Relaxed structures from a DFT study of (CH3)2NNH2 adsorbed on Ir(111) precovered with 9.7 F per nm²

They can include metastable forms and reference structures, such as a clean host or a free molecule. Learned potentials proposed many of the starting structures, and made any amorphous part.

A slab (C2F10H8Ir96N2), relaxed in rev-vdW-DF2 with the first 64 atoms held:
118
Lattice="10.9144 0 0 -5.4572 9.4522 0 0 0 27.5" pbc="T T F"
Ir 1.364 0.788 6
Ir 4.093 0.788 6
Ir 6.822 0.788 6
Ir 9.55 0.788 6
Ir 0 3.151 6
Ir 2.729 3.151 6
Ir 5.457 3.151 6
Ir 8.186 3.151 6
Ir -1.364 5.514 6
Ir 1.364 5.514 6
Ir 4.093 5.514 6
Ir 6.822 5.514 6
Ir -2.729 7.877 6
Ir 0 7.877 6
Ir 2.729 7.877 6
Ir 5.457 7.877 6
Ir 0 0 8.228
Ir 2.729 0 8.228
Ir 5.457 0 8.228
Ir 8.186 0 8.228
Ir -1.364 2.363 8.228
Ir 1.364 2.363 8.228
Ir 4.093 2.363 8.228
Ir 6.822 2.363 8.228
Ir -2.729 4.726 8.228
Ir 0 4.726 8.228
Ir 2.729 4.726 8.228
Ir 5.457 4.726 8.228
Ir -4.093 7.089 8.228
Ir -1.364 7.089 8.228
Ir 1.364 7.089 8.228
Ir 4.093 7.089 8.228
Ir 0 1.575 10.456
Ir 2.729 1.575 10.456
Ir 5.457 1.575 10.456
Ir 8.186 1.575 10.456
Ir -1.364 3.938 10.456
Ir 1.364 3.938 10.456
Ir 4.093 3.938 10.456
Ir 6.822 3.938 10.456
Ir -2.729 6.301 10.456
Ir 0 6.301 10.456
Ir 2.729 6.301 10.456
Ir 5.457 6.301 10.456
Ir -4.093 8.665 10.456
Ir -1.364 8.665 10.456
Ir 1.364 8.665 10.456
Ir 4.093 8.665 10.456
Ir 1.364 0.788 12.684
Ir 4.093 0.788 12.684
Ir 6.822 0.788 12.684
Ir 9.55 0.788 12.684
Ir 0 3.151 12.684
Ir 2.729 3.151 12.684
Ir 5.457 3.151 12.684
Ir 8.186 3.151 12.684
Ir -1.364 5.514 12.684
Ir 1.364 5.514 12.684
Ir 4.093 5.514 12.684
Ir 6.822 5.514 12.684
Ir -2.729 7.877 12.684
Ir 0 7.877 12.684
Ir 2.729 7.877 12.684
Ir 5.457 7.877 12.684
Ir 2.731 0.005 14.87
Ir 10.897 0.004 14.926
Ir 1.373 2.34 14.924
Ir 4.102 2.369 14.854
Ir 6.842 2.363 14.937
Ir -0.017 4.722 14.929
Ir 2.725 4.744 14.876
Ir 5.481 4.735 14.914
Ir -1.359 7.065 14.916
Ir 6.824 7.068 14.926
Ir 0.021 9.45 14.889
Ir -1.357 2.36 14.973
Ir 8.192 4.713 14.971
Ir 1.366 7.092 14.953
Ir 4.097 7.096 14.956
Ir 2.729 9.448 14.962
Ir 1.404 3.914 17.032
Ir 4.062 3.933 17.002
Ir -4.053 8.681 17.032
Ir -1.397 8.667 17.009
Ir 0.068 1.564 17.125
Ir 5.419 1.573 17.075
Ir 8.176 1.57 17.111
Ir -1.338 3.928 17.121
Ir 6.784 3.923 17.107
Ir -2.726 6.329 17.113
Ir 0.005 6.293 17.101
Ir 2.727 6.266 17.103
Ir 5.465 6.296 17.108
Ir 1.32 8.671 17.105
Ir 4.11 8.665 17.108
Ir 2.784 1.572 17.189
F 8.112 1.57 19.028
F -1.323 3.924 19.03
F 2.728 6.134 19.031
F 0 6.3 19.019
F 5.462 6.293 19.024
F -2.722 6.432 19.039
F 4.129 8.667 19.019
F 0.195 1.565 19.073
N 5.023 1.573 19.125
F 6.604 3.828 19.062
F 1.135 8.761 19.06
N 3.54 1.577 19.309
H 5.465 0.713 19.521
H 5.471 2.432 19.517
H 3.522 3.702 19.55
H -1.939 8.908 19.576
H 2.045 0.336 20.107
C 3.142 0.363 20.076
H 2.048 2.83 20.095
C 3.145 2.801 20.062
H 3.556 0.421 21.096
H 3.562 2.755 21.081

A slab (C2F10H8Ir96N2), relaxed in rev-vdW-DF2 with the first 64 atoms held:
118
Lattice="10.9144 0 0 -5.4572 9.4522 0 0 0 27.5" pbc="T T F"
Ir 1.364 0.788 6
Ir 4.093 0.788 6
Ir 6.822 0.788 6
Ir 9.55 0.788 6
Ir 0 3.151 6
Ir 2.729 3.151 6
Ir 5.457 3.151 6
Ir 8.186 3.151 6
Ir -1.364 5.514 6
Ir 1.364 5.514 6
Ir 4.093 5.514 6
Ir 6.822 5.514 6
Ir -2.729 7.877 6
Ir 0 7.877 6
Ir 2.729 7.877 6
Ir 5.457 7.877 6
Ir 0 0 8.228
Ir 2.729 0 8.228
Ir 5.457 0 8.228
Ir 8.186 0 8.228
Ir -1.364 2.363 8.228
Ir 1.364 2.363 8.228
Ir 4.093 2.363 8.228
Ir 6.822 2.363 8.228
Ir -2.729 4.726 8.228
Ir 0 4.726 8.228
Ir 2.729 4.726 8.228
Ir 5.457 4.726 8.228
Ir -4.093 7.089 8.228
Ir -1.364 7.089 8.228
Ir 1.364 7.089 8.228
Ir 4.093 7.089 8.228
Ir 0 1.575 10.456
Ir 2.729 1.575 10.456
Ir 5.457 1.575 10.456
Ir 8.186 1.575 10.456
Ir -1.364 3.938 10.456
Ir 1.364 3.938 10.456
Ir 4.093 3.938 10.456
Ir 6.822 3.938 10.456
Ir -2.729 6.301 10.456
Ir 0 6.301 10.456
Ir 2.729 6.301 10.456
Ir 5.457 6.301 10.456
Ir -4.093 8.665 10.456
Ir -1.364 8.665 10.456
Ir 1.364 8.665 10.456
Ir 4.093 8.665 10.456
Ir 1.364 0.788 12.684
Ir 4.093 0.788 12.684
Ir 6.822 0.788 12.684
Ir 9.55 0.788 12.684
Ir 0 3.151 12.684
Ir 2.729 3.151 12.684
Ir 5.457 3.151 12.684
Ir 8.186 3.151 12.684
Ir -1.364 5.514 12.684
Ir 1.364 5.514 12.684
Ir 4.093 5.514 12.684
Ir 6.822 5.514 12.684
Ir -2.729 7.877 12.684
Ir 0 7.877 12.684
Ir 2.729 7.877 12.684
Ir 5.457 7.877 12.684
Ir 2.713 0.001 14.913
Ir 5.471 0.001 14.889
Ir 1.375 2.333 14.928
Ir 4.099 2.363 14.857
Ir 6.848 2.366 14.929
Ir -0.014 4.706 14.889
Ir 2.727 4.743 14.872
Ir 5.486 4.742 14.914
Ir -1.377 7.077 14.884
Ir 1.38 7.102 14.914
Ir 8.195 0.001 14.96
Ir -1.354 2.353 14.972
Ir -2.721 4.716 14.962
Ir 4.101 7.097 14.959
Ir 6.821 7.085 14.96
Ir 5.458 9.449 14.967
Ir 1.393 3.941 17.028
Ir 4.06 3.939 16.997
Ir 0.011 6.295 17.028
Ir -1.353 8.644 17.016
Ir 0.059 1.589 17.13
Ir 5.435 1.575 17.062
Ir 8.178 1.575 17.108
Ir -1.318 3.949 17.121
Ir 6.797 3.929 17.098
Ir -2.684 6.306 17.113
Ir 2.698 6.269 17.103
Ir 5.449 6.274 17.108
Ir -4.06 8.667 17.102
Ir 1.315 8.651 17.109
Ir 4.079 8.661 17.113
Ir 2.806 1.586 17.2
F 8.104 1.572 19.027
F -1.255 3.983 19.04
F 2.624 6.14 19.043
F 5.412 6.225 19.017
F -2.6 6.365 19.037
F -4.146 8.592 19.016
F 4.058 8.657 19.013
F 0.165 1.64 19.06
N 5.112 1.625 19.109
F 6.654 3.848 19.059
F 1.089 8.708 19.078
N 3.644 1.691 19.345
H 3.719 3.834 19.419
H 5.526 0.75 19.504
H 5.613 2.471 19.475
H -1.917 9.064 19.785
C 3.319 2.985 20.004
H 2.227 3.068 20.063
C 3.271 0.573 20.247
H 2.187 0.6 20.392
H 3.766 3.01 21.011
H 3.802 0.698 21.205

A slab (C2F10H8Ir96N2), relaxed in rev-vdW-DF2 with the first 64 atoms held:
118
Lattice="10.9144 0 0 -5.4572 9.4522 0 0 0 27.5" pbc="T T F"
Ir 1.364 0.788 6
Ir 4.093 0.788 6
Ir 6.822 0.788 6
Ir 9.55 0.788 6
Ir 0 3.151 6
Ir 2.729 3.151 6
Ir 5.457 3.151 6
Ir 8.186 3.151 6
Ir -1.364 5.514 6
Ir 1.364 5.514 6
Ir 4.093 5.514 6
Ir 6.822 5.514 6
Ir -2.729 7.877 6
Ir 0 7.877 6
Ir 2.729 7.877 6
Ir 5.457 7.877 6
Ir 0 0 8.228
Ir 2.729 0 8.228
Ir 5.457 0 8.228
Ir 8.186 0 8.228
Ir -1.364 2.363 8.228
Ir 1.364 2.363 8.228
Ir 4.093 2.363 8.228
Ir 6.822 2.363 8.228
Ir -2.729 4.726 8.228
Ir 0 4.726 8.228
Ir 2.729 4.726 8.228
Ir 5.457 4.726 8.228
Ir -4.093 7.089 8.228
Ir -1.364 7.089 8.228
Ir 1.364 7.089 8.228
Ir 4.093 7.089 8.228
Ir 0 1.575 10.456
Ir 2.729 1.575 10.456
Ir 5.457 1.575 10.456
Ir 8.186 1.575 10.456
Ir -1.364 3.938 10.456
Ir 1.364 3.938 10.456
Ir 4.093 3.938 10.456
Ir 6.822 3.938 10.456
Ir -2.729 6.301 10.456
Ir 0 6.301 10.456
Ir 2.729 6.301 10.456
Ir 5.457 6.301 10.456
Ir -4.093 8.665 10.456
Ir -1.364 8.665 10.456
Ir 1.364 8.665 10.456
Ir 4.093 8.665 10.456
Ir 1.364 0.788 12.684
Ir 4.093 0.788 12.684
Ir 6.822 0.788 12.684
Ir 9.55 0.788 12.684
Ir 0 3.151 12.684
Ir 2.729 3.151 12.684
Ir 5.457 3.151 12.684
Ir 8.186 3.151 12.684
Ir -1.364 5.514 12.684
Ir 1.364 5.514 12.684
Ir 4.093 5.514 12.684
Ir 6.822 5.514 12.684
Ir -2.729 7.877 12.684
Ir 0 7.877 12.684
Ir 2.729 7.877 12.684
Ir 5.457 7.877 12.684
Ir 5.441 0.004 14.931
Ir 8.199 0.013 14.923
Ir 1.376 2.344 14.933
Ir 9.551 2.342 14.918
Ir -0.004 4.715 14.865
Ir 2.739 4.707 14.882
Ir 5.458 4.707 14.917
Ir 8.17 4.74 14.914
Ir -4.068 7.114 14.925
Ir 1.349 7.085 14.869
Ir 4.104 7.105 14.877
Ir 0.013 0.001 14.963
Ir 4.096 2.36 14.959
Ir 6.823 2.354 14.954
Ir -1.348 7.079 14.966
Ir -2.722 9.449 14.977
Ir -1.367 3.955 17.012
Ir 2.738 6.324 17.003
Ir 5.43 6.305 17.027
Ir 1.374 8.615 17.033
Ir -0.007 1.614 17.105
Ir 2.733 1.591 17.109
Ir 5.466 1.557 17.11
Ir 8.195 1.565 17.108
Ir 1.362 3.965 17.067
Ir 4.082 3.988 17.103
Ir 6.823 3.955 17.095
Ir -2.733 6.29 17.097
Ir -1.313 8.625 17.129
Ir 4.076 8.63 17.11
Ir -4.105 8.661 17.12
Ir 0.055 6.244 17.212
F 5.476 1.541 19.018
F 8.2 1.563 19.024
F 2.703 1.67 19.028
F 6.836 3.968 19.016
F -2.916 6.335 19.017
F 4.005 8.509 19.05
F -4.124 8.679 19.026
F -0.007 1.814 19.059
F 3.954 4.162 19.078
N 1.251 4.284 19.112
F -1.236 8.558 19.061
N 0.513 5.559 19.341
H 0.74 3.467 19.515
H 2.236 4.323 19.47
H 2.34 6.657 19.524
H -1.315 4.51 19.668
C 1.393 6.515 20.07
H 0.862 7.474 20.13
C -0.673 5.246 20.179
H -1.243 6.169 20.323
H -0.329 4.836 21.142
H 1.604 6.125 21.079
